Relaxed structures from a DFT study of a free-standing (11-20) film of 6 cation layers cut from α (corundum, R-3c) Al2O3; indexed on a 4.8 × 4.8 × 13.0 Å cell, with 2 NH3 taken up on each face per 36 Å² cell

They can include metastable forms, forms that only their symmetry keeps from distorting, and reference structures, such as a clean host or a free molecule. Many lattices were held, and may come from another functional. Learned potentials proposed many of the starting structures, and made any amorphous part.

A film (24 Al, 12 H, 4 N and 36 O atoms), relaxed in r2SCAN+rVV10:
76
Lattice="5.1177 0 0 0.7097 6.946 0 0 0 31" pbc="T T F"
H 4.068 0.569 6.999
H 1.413 2.934 7.001
H 2.492 0.825 7.516
H 2.989 2.673 7.513
N 3.408 0.459 7.76
N 2.075 3.042 7.76
H 2.324 4.052 7.94
H 3.871 6.394 7.939
O 3.097 5.223 8.711
O 0.818 0.642 8.84
O 4.665 2.859 8.84
Al 4.225 1.088 9.471
Al 1.258 2.413 9.471
Al 4.421 4.445 9.643
Al 1.773 6.002 9.642
O 1.2 4.201 10.21
O 4.993 6.246 10.21
O 2.742 1.751 10.421
O 0.183 1.751 11.03
O 3.745 4.148 11.272
O 2.448 6.299 11.272
Al 1.621 1.07 11.935
Al 3.862 2.432 11.935
Al 1.969 4.504 11.933
Al 4.223 5.944 11.933
O 3.426 0.695 12.654
O 2.057 2.807 12.654
O 0.537 5.224 12.845
O 3.096 5.224 13.41
O 0.861 0.69 13.59
O 4.622 2.812 13.59
Al 4.189 1.045 14.314
Al 1.293 2.458 14.314
Al 4.534 4.515 14.314
Al 1.658 5.933 14.314
O 1.21 4.16 15.034
O 4.983 6.288 15.034
O 2.741 1.751 15.228
O 0.182 1.751 15.773
O 3.769 4.16 15.967
O 2.424 6.288 15.967
Al 1.63 1.045 16.686
Al 3.852 2.458 16.687
Al 1.976 4.515 16.687
Al 4.217 5.934 16.687
O 3.42 0.69 17.411
O 2.063 2.812 17.411
O 0.537 5.224 17.592
O 3.096 5.224 18.156
O 0.867 0.695 18.347
O 4.616 2.807 18.347
Al 4.18 1.07 19.066
Al 1.303 2.432 19.066
Al 4.528 4.504 19.068
Al 1.664 5.944 19.068
O 1.186 4.149 19.729
O 5.007 6.3 19.729
O 2.741 1.751 19.971
O 0.183 1.751 20.58
O 3.759 4.201 20.791
O 2.434 6.247 20.791
Al 1.862 4.445 21.358
Al 4.331 6.003 21.358
Al 1.666 1.089 21.53
Al 3.817 2.413 21.53
O 3.377 0.643 22.161
O 2.106 2.86 22.161
O 0.538 5.224 22.29
H 4.883 4.053 23.061
H 1.309 6.395 23.059
N 0.85 0.459 23.242
N 4.634 3.042 23.241
H 5.054 0.828 23.49
H 0.431 2.674 23.487
H 1.514 0.563 24
H 3.972 2.935 24.001
